Relaxed structures: I41/amd Sn(100) on Pm-3m Pd3Sn(110)

5 cells of Sn(100) on 4 of Pd3Sn(110), with [010] along [1-10]; the film is strained by +0.3% and −3.2% in the plane and +1.5% along its normal. The learned potential PET-MAD placed the film on the substrate, for up to three pairs of terminations. DFT then relaxed up to 6 Å on each side of the interface, with the rest of the substrate held and the rest of the film rigid, and the same atoms of each slab alone.

The interface (Pd60Sn60), relaxed in r2SCAN+rVV10:
120
Lattice="0 5.647 0 -15.9722 0 0 0 0 38.4" pbc="T T F"
Sn -11.979 2.829 7.43
Sn -7.986 2.829 7.43
Sn -3.993 2.829 7.43
Sn 0 2.829 7.43
Pd -11.979 0.004 7.465
Pd -7.986 0.004 7.465
Pd -3.993 0.004 7.465
Pd 0 0.004 7.465
Pd -13.975 1.433 8.713
Pd -9.982 1.433 8.713
Pd -5.989 1.433 8.713
Pd -1.996 1.433 8.713
Pd -13.976 4.222 8.716
Pd -9.983 4.222 8.716
Pd -5.99 4.222 8.716
Pd -1.997 4.222 8.716
Sn -11.978 0.001 10.176
Sn -7.985 0.001 10.176
Sn -3.992 0.001 10.176
Sn 0.001 0.001 10.176
Pd -11.978 2.826 10.178
Pd -7.985 2.826 10.178
Pd -3.992 2.826 10.178
Pd 0.001 2.826 10.178
Pd -13.976 1.411 11.553
Pd -9.983 1.411 11.553
Pd -5.99 1.411 11.553
Pd -1.997 1.411 11.553
Pd -13.976 4.237 11.554
Pd -9.983 4.237 11.554
Pd -5.99 4.237 11.554
Pd -1.997 4.237 11.554
Pd -11.979 0 12.968
Pd -7.986 0 12.968
Pd -3.993 0 12.968
Pd 0 0 12.968
Sn -11.979 2.824 12.968
Sn -7.986 2.824 12.968
Sn -3.993 2.824 12.968
Sn 0 2.824 12.968
Pd -13.976 1.412 14.38
Pd -9.983 1.412 14.38
Pd -5.99 1.412 14.38
Pd -1.996 1.412 14.38
Pd -13.976 4.235 14.38
Pd -9.983 4.235 14.38
Pd -5.99 4.235 14.38
Pd -1.996 4.235 14.38
Sn -11.98 0 15.758
Sn -7.983 0 15.76
Sn -3.995 0.001 15.773
Sn 0 0 15.773
Pd -11.985 2.825 15.794
Pd -7.978 2.823 15.797
Pd -3.992 2.824 15.763
Pd -0.003 2.823 15.762
Pd -13.983 1.405 17.21
Pd -9.981 1.401 17.177
Pd -5.979 1.406 17.216
Pd -1.999 1.404 17.193
Pd -13.988 4.242 17.211
Pd -9.979 4.245 17.177
Pd -5.979 4.244 17.217
Pd -1.998 4.247 17.193
Sn -15.954 2.823 18.488
Sn -4.015 2.825 18.494
Pd -7.936 0.001 18.598
Pd -3.982 0.003 18.633
Pd -0.013 0.005 18.625
Sn -11.993 2.824 18.564
Sn -7.966 2.824 18.575
Pd -12.025 5.639 18.59
Pd -9.986 1.394 19.933
Pd -9.979 4.253 19.935
Pd -1.998 1.454 19.99
Pd -1.998 4.203 19.988
Pd -14 1.417 20.086
Pd -5.952 1.418 20.11
Pd -14.029 4.228 20.094
Pd -5.946 4.234 20.11
Sn -8.162 0.004 21.433
Sn -11.807 5.646 21.425
Sn -3.768 2.829 21.68
Sn -0.24 2.835 21.68
Sn -15.02 0.015 22.111
Sn -4.941 0.005 22.141
Sn -12.965 2.828 22.137
Sn -9.996 2.822 22.144
Sn -1.993 0.004 22.186
Sn -7.023 2.829 22.154
Sn -11.681 0.008 24.674
Sn -8.527 0.007 24.672
Sn -3.45 2.835 24.818
Sn -0.311 2.834 24.825
Sn -14.84 0.009 25.005
Sn -5.417 0.011 25.008
Sn -13.121 2.831 25.014
Sn -9.826 2.831 25.016
Sn -6.579 2.834 25.014
Sn -2.169 0.013 25.059
Sn -14.59 0.007 27.947
Sn -11.396 0.007 27.947
Sn -8.201 0.007 27.947
Sn -5.007 0.007 27.947
Sn -1.812 0.007 27.947
Sn -13.357 2.833 27.946
Sn -10.162 2.833 27.946
Sn -6.968 2.833 27.946
Sn -3.773 2.833 27.946
Sn -0.579 2.833 27.946
Sn -14.914 0.013 30.921
Sn -11.719 0.013 30.921
Sn -8.525 0.013 30.921
Sn -5.33 0.013 30.921
Sn -2.136 0.013 30.921
Sn -13.03 2.836 30.919
Sn -9.836 2.836 30.919
Sn -6.641 2.836 30.919
Sn -3.447 2.836 30.919
Sn -0.252 2.836 30.919

The strained slab of I41/amd Sn(100) alone (Sn40), relaxed in r2SCAN+rVV10:
40
Lattice="0 5.647 0 -15.9722 0 0 0 0 22.4" pbc="T T F"
Sn -14.778 0.027 6.779
Sn -11.584 0.026 6.78
Sn -8.39 0.027 6.78
Sn -5.195 0.027 6.78
Sn -2.001 0.027 6.781
Sn -13.179 2.849 6.779
Sn -9.984 2.849 6.778
Sn -6.79 2.85 6.778
Sn -3.595 2.85 6.778
Sn -0.401 2.85 6.778
Sn -14.825 0.024 9.706
Sn -11.631 0.024 9.707
Sn -8.436 0.024 9.707
Sn -5.242 0.024 9.707
Sn -2.048 0.024 9.707
Sn -13.133 2.848 9.706
Sn -9.939 2.848 9.705
Sn -6.744 2.848 9.705
Sn -3.55 2.848 9.705
Sn -0.355 2.848 9.705
Sn -14.596 0.016 12.687
Sn -11.401 0.016 12.687
Sn -8.207 0.016 12.687
Sn -5.013 0.016 12.687
Sn -1.818 0.016 12.687
Sn -13.363 2.841 12.686
Sn -10.168 2.841 12.686
Sn -6.974 2.841 12.686
Sn -3.779 2.841 12.686
Sn -0.585 2.841 12.686
Sn -14.919 0.022 15.66
Sn -11.725 0.022 15.66
Sn -8.531 0.022 15.66
Sn -5.336 0.022 15.66
Sn -2.142 0.022 15.66
Sn -13.036 2.845 15.658
Sn -9.842 2.845 15.658
Sn -6.647 2.845 15.658
Sn -3.453 2.845 15.658
Sn -0.258 2.845 15.658

The interface (Pd60Sn60), relaxed in r2SCAN+rVV10:
120
Lattice="0 5.647 0 -15.9722 0 0 0 0 38.4" pbc="T T F"
Pd -13.973 4.368 7.007
Pd -9.98 4.368 7.007
Pd -5.987 4.368 7.007
Pd -1.994 4.368 7.007
Sn -15.97 0.054 8.144
Sn -11.977 0.054 8.144
Sn -7.984 0.054 8.144
Sn -3.991 0.054 8.144
Pd -15.969 2.813 8.259
Pd -11.976 2.813 8.259
Pd -7.983 2.813 8.259
Pd -3.99 2.813 8.259
Pd -13.974 1.349 9.5
Pd -9.981 1.349 9.5
Pd -5.988 1.349 9.5
Pd -1.995 1.349 9.5
Pd -13.972 4.192 9.657
Pd -9.979 4.192 9.657
Pd -5.986 4.192 9.657
Pd -1.992 4.192 9.657
Pd -15.97 0.017 10.975
Pd -11.977 0.017 10.975
Pd -7.984 0.017 10.975
Pd -3.991 0.017 10.975
Sn -11.978 2.8 10.991
Sn -7.985 2.8 10.991
Sn -3.992 2.8 10.991
Sn 0.001 2.8 10.991
Pd -13.976 1.412 12.385
Pd -9.983 1.412 12.385
Pd -5.99 1.412 12.385
Pd -1.996 1.412 12.385
Pd -13.976 4.235 12.385
Pd -9.983 4.235 12.385
Pd -5.99 4.235 12.385
Pd -1.996 4.235 12.385
Sn -11.979 0 13.796
Sn -7.986 0 13.796
Sn -3.993 0 13.796
Sn 0 0 13.796
Pd -11.979 2.824 13.796
Pd -7.986 2.824 13.796
Pd -3.993 2.824 13.796
Pd 0 2.824 13.796
Pd -13.985 1.414 15.206
Pd -9.982 1.427 15.214
Pd -5.98 1.415 15.208
Pd -13.98 4.24 15.208
Pd -5.984 4.241 15.209
Pd -9.982 4.262 15.179
Pd -1.996 4.256 15.196
Pd -1.995 1.438 15.258
Pd -11.977 0.024 16.599
Pd -7.986 0.022 16.6
Pd -3.973 0.006 16.609
Pd -0.017 0.006 16.609
Sn -11.96 2.822 16.574
Sn -8.005 2.822 16.574
Sn -3.986 2.815 16.607
Sn -0.004 2.816 16.608
Pd -9.983 4.206 17.944
Pd -13.974 1.425 18.027
Pd -5.99 1.421 18.03
Pd -1.995 4.15 18.004
Pd -13.941 4.212 17.997
Pd -6.021 4.208 17.998
Pd -9.981 1.387 18.073
Pd -1.994 1.343 18.21
Sn -15.825 5.622 19.298
Sn -4.132 5.619 19.294
Sn -11.982 0.013 19.368
Sn -7.983 0.011 19.366
Pd -11.998 2.744 19.446
Pd -7.966 2.746 19.446
Pd -15.926 2.771 19.57
Pd -4.033 2.766 19.568
Pd -9.985 4.243 20.649
Pd -1.988 4.689 20.724
Pd -6.012 4.25 20.84
Pd -13.943 4.253 20.836
Sn -1.991 1.967 21.122
Sn -11.763 2.896 22.153
Sn -8.206 2.917 22.156
Sn -15.072 2.327 22.332
Sn -4.888 2.314 22.324
Sn -9.992 0.343 22.588
Sn -3.807 5.107 22.603
Sn -0.188 5.133 22.623
Sn -13.026 0.18 22.71
Sn -6.945 0.21 22.669
Sn -5.118 2.774 25.346
Sn -11.569 2.854 25.263
Sn -8.34 2.868 25.266
Sn -14.765 2.734 25.366
Sn -1.959 2.734 25.388
Sn -13.476 5.545 25.516
Sn -10.218 5.646 25.463
Sn -7.007 5.641 25.512
Sn -3.825 5.59 25.498
Sn -0.697 5.561 25.487
Sn -15.001 2.773 28.415
Sn -11.806 2.773 28.415
Sn -8.612 2.773 28.415
Sn -5.418 2.773 28.415
Sn -2.223 2.773 28.415
Sn -13.04 5.594 28.416
Sn -9.845 5.594 28.416
Sn -6.651 5.594 28.416
Sn -3.456 5.594 28.416
Sn -0.262 5.594 28.416
Sn -14.674 2.776 31.387
Sn -11.48 2.776 31.387
Sn -8.285 2.776 31.387
Sn -5.091 2.776 31.387
Sn -1.897 2.776 31.387
Sn -13.363 5.6 31.389
Sn -10.169 5.6 31.389
Sn -6.974 5.6 31.389
Sn -3.78 5.6 31.389
Sn -0.586 5.6 31.389

The interface (Pd60Sn60), relaxed in r2SCAN+rVV10:
120
Lattice="0 5.647 0 -15.9722 0 0 0 0 38.4" pbc="T T F"
Pd -13.973 1.409 7.281
Pd -9.98 1.409 7.281
Pd -5.987 1.409 7.281
Pd -1.994 1.409 7.281
Pd -13.972 4.232 7.278
Pd -9.979 4.232 7.278
Pd -5.986 4.232 7.278
Pd -1.993 4.232 7.278
Sn -15.97 5.646 8.451
Sn -11.977 5.646 8.451
Sn -7.984 5.646 8.451
Sn -3.99 5.646 8.451
Pd -15.97 2.825 8.606
Pd -11.977 2.825 8.606
Pd -7.984 2.825 8.606
Pd -3.991 2.825 8.606
Pd -13.975 1.403 9.99
Pd -9.982 1.403 9.99
Pd -5.989 1.403 9.99
Pd -1.996 1.403 9.99
Pd -13.974 4.244 9.989
Pd -9.98 4.244 9.989
Pd -5.987 4.244 9.989
Pd -1.994 4.244 9.989
Pd -11.979 0.001 11.348
Pd -7.986 0.001 11.348
Pd -3.993 0.001 11.348
Pd 0.001 0.001 11.348
Sn -11.978 2.823 11.355
Sn -7.985 2.823 11.355
Sn -3.992 2.823 11.355
Sn 0.001 2.823 11.355
Pd -13.976 1.412 12.758
Pd -9.983 1.412 12.758
Pd -5.99 1.412 12.758
Pd -1.996 1.412 12.758
Pd -13.976 4.235 12.758
Pd -9.983 4.235 12.758
Pd -5.99 4.235 12.758
Pd -1.996 4.235 12.758
Sn -11.979 0 14.17
Sn -7.986 0 14.17
Sn -3.993 0 14.17
Sn 0 0 14.17
Pd -11.979 2.824 14.17
Pd -7.986 2.824 14.17
Pd -3.993 2.824 14.17
Pd 0 2.824 14.17
Pd -13.986 1.41 15.58
Pd -9.973 1.422 15.6
Pd -5.995 1.429 15.611
Pd -1.986 1.411 15.582
Pd -13.983 4.221 15.618
Pd -9.972 4.235 15.583
Pd -5.996 4.24 15.582
Pd -1.989 4.224 15.614
Pd -11.978 0.005 16.931
Pd -3.995 0.007 16.939
Pd -15.968 0.006 16.962
Sn -15.97 2.835 16.99
Sn -11.976 2.831 16.963
Sn -7.981 2.825 16.987
Sn -3.994 2.832 16.965
Pd -7.982 5.646 16.954
Pd -13.92 1.505 18.427
Pd -2.05 1.502 18.428
Pd -10.025 4.175 18.432
Pd -5.943 4.167 18.439
Pd -9.999 1.417 18.462
Pd -5.962 1.41 18.5
Pd -13.925 4.268 18.52
Pd -2.029 4.265 18.499
Sn -11.955 0.03 19.592
Sn -3.994 0.016 19.604
Sn -0.001 0.117 19.588
Sn -7.988 5.564 19.585
Pd -15.97 2.921 19.921
Pd -8.002 2.74 19.954
Pd -11.929 2.818 20.323
Pd -3.984 2.841 20.322
Sn -14.13 3.913 21.62
Sn -9.768 1.757 21.733
Sn -6.18 1.762 21.669
Sn -1.778 3.931 21.665
Sn -12.972 1.16 22.303
Sn -2.993 1.191 22.317
Sn -15.969 1.327 22.265
Sn -7.956 4.378 22.269
Sn -10.96 4.517 22.299
Sn -4.96 4.504 22.32
Sn -6.498 1.504 24.927
Sn -14.255 4.244 24.937
Sn -1.431 4.237 24.926
Sn -9.654 1.5 24.955
Sn -12.84 1.446 25.181
Sn -0.12 1.417 25.197
Sn -3.354 1.463 25.183
Sn -11.067 4.306 25.184
Sn -7.811 4.328 25.198
Sn -4.573 4.281 25.187
Sn -15.765 1.454 28.117
Sn -12.571 1.454 28.117
Sn -9.377 1.454 28.117
Sn -6.182 1.454 28.117
Sn -2.988 1.454 28.117
Sn -14.532 4.28 28.116
Sn -11.338 4.28 28.116
Sn -8.143 4.28 28.116
Sn -4.949 4.28 28.116
Sn -1.754 4.28 28.116
Sn -12.895 1.46 31.091
Sn -9.7 1.46 31.091
Sn -6.506 1.46 31.091
Sn -3.311 1.46 31.091
Sn -0.117 1.46 31.091
Sn -14.206 4.283 31.089
Sn -11.011 4.283 31.089
Sn -7.817 4.283 31.089
Sn -4.622 4.283 31.089
Sn -1.428 4.283 31.089
